Relaxed structures: I4/mmm Rb2HgO2(001) on Pm-3m SrZrO3(100)

1 cell of Rb2HgO2(001) on 1 of SrZrO3(100), with [100] along [010]; the film is strained by +1.3% and +1.3% in the plane and −0.5% along its normal. The learned potential PET-MAD placed the film on the substrate, for up to three pairs of terminations. DFT then relaxed up to 6 Å on each side of the interface, with the rest of the substrate held and the rest of the film rigid, and the same atoms of each slab alone.

The interface (3 Hg, 21 O, 6 Rb, 5 Sr and 5 Zr atoms), relaxed in r2SCAN+rVV10:
40
Lattice="4.1398 0 0 0 4.1398 0 0 0 53.76" pbc="T T F"
O 2.052 2.053 7.191
Sr 0.012 0.011 7.502
Zr 2.069 2.069 9.216
O 4.137 2.063 9.273
O 2.067 4.137 9.272
O 2.069 2.069 11.348
Sr 0 4.137 11.408
O 2.07 0 13.403
O 0 2.07 13.403
Zr 2.07 2.07 13.403
Sr 0 0 15.473
O 2.07 2.07 15.473
O 2.07 0 17.543
O 0 2.07 17.543
Zr 2.07 2.07 17.543
Sr 0 0 19.613
O 2.07 2.07 19.613
O 0.003 2.059 21.673
Zr 2.071 2.068 21.675
O 2.079 4.136 21.673
Sr 4.13 0.01 23.77
O 2.076 2.062 23.75
O 0.002 2.065 25.7
O 2.073 4.137 25.7
Zr 2.07 2.068 25.769
Rb 0.001 4.135 27.722
O 2.071 2.068 28.011
Hg 2.071 2.049 29.964
O 2.071 2.032 31.924
Rb 0.002 4.105 32.302
Rb 2.071 2.035 34.658
O 0.002 4.105 35.044
Hg 0.002 4.105 37.028
O 0.002 4.105 39.012
Rb 2.071 2.035 39.398
Rb 0.002 4.105 41.754
O 2.071 2.035 42.139
Hg 2.074 2.038 44.107
O 2.077 2.04 46.078
Rb 0.004 4.107 46.529

The strained slab of I4/mmm Rb2HgO2(001) alone (3 Hg, 6 O and 6 Rb atoms), relaxed in r2SCAN+rVV10:
15
Lattice="4.1398 0 0 0 4.1398 0 0 0 33.6" pbc="T T F"
Rb 0.005 4.093 7.357
O 2.076 2.025 7.754
Hg 2.073 2.021 9.721
O 2.071 2.017 11.687
Rb 0.002 4.087 12.081
Rb 2.071 2.018 14.437
O 0.002 4.088 14.822
Hg 0.002 4.088 16.806
O 0.002 4.088 18.791
Rb 2.071 2.018 19.176
Rb 0.002 4.088 21.532
O 2.071 2.018 21.918
Hg 2.074 2.02 23.886
O 2.077 2.022 25.856
Rb 0.004 4.09 26.308

The interface (3 Hg, 21 O, 6 Rb, 5 Sr and 5 Zr atoms), relaxed in r2SCAN+rVV10:
40
Lattice="4.1398 0 0 0 4.1398 0 0 0 53.76" pbc="T T F"
O 0.002 2.064 7.146
Zr 2.068 2.065 7.133
O 2.075 4.136 7.145
Sr 4.132 4.134 8.966
O 2.075 2.068 9.086
O 0.004 2.07 11.173
Zr 2.071 2.069 11.178
O 2.084 4.139 11.175
Sr 0 0 13.224
O 2.07 2.07 13.224
O 2.07 0 15.294
O 0 2.07 15.294
Zr 2.07 2.07 15.294
Sr 0 0 17.363
O 2.07 2.07 17.363
O 2.07 0 19.433
O 0 2.07 19.433
Zr 2.07 2.07 19.433
O 2.081 2.154 21.498
Sr 4.125 4.03 21.467
O 2.088 0.001 23.541
Zr 2.071 2.025 23.589
O 0.006 2.089 23.569
Sr 4.132 3.933 25.448
O 2.08 2.262 25.631
Rb 2.059 1.913 28.122
O 4.133 4.001 28.073
Hg 4.124 3.981 30.041
O 4.114 3.958 32.006
Rb 2.045 1.892 32.394
Rb 4.115 3.962 34.75
O 2.045 1.892 35.135
Hg 2.045 1.892 37.12
O 2.045 1.892 39.104
Rb 4.115 3.962 39.49
Rb 2.045 1.892 41.846
O 4.115 3.962 42.231
Hg 4.117 3.965 44.199
O 4.12 3.967 46.169
Rb 2.048 1.895 46.621
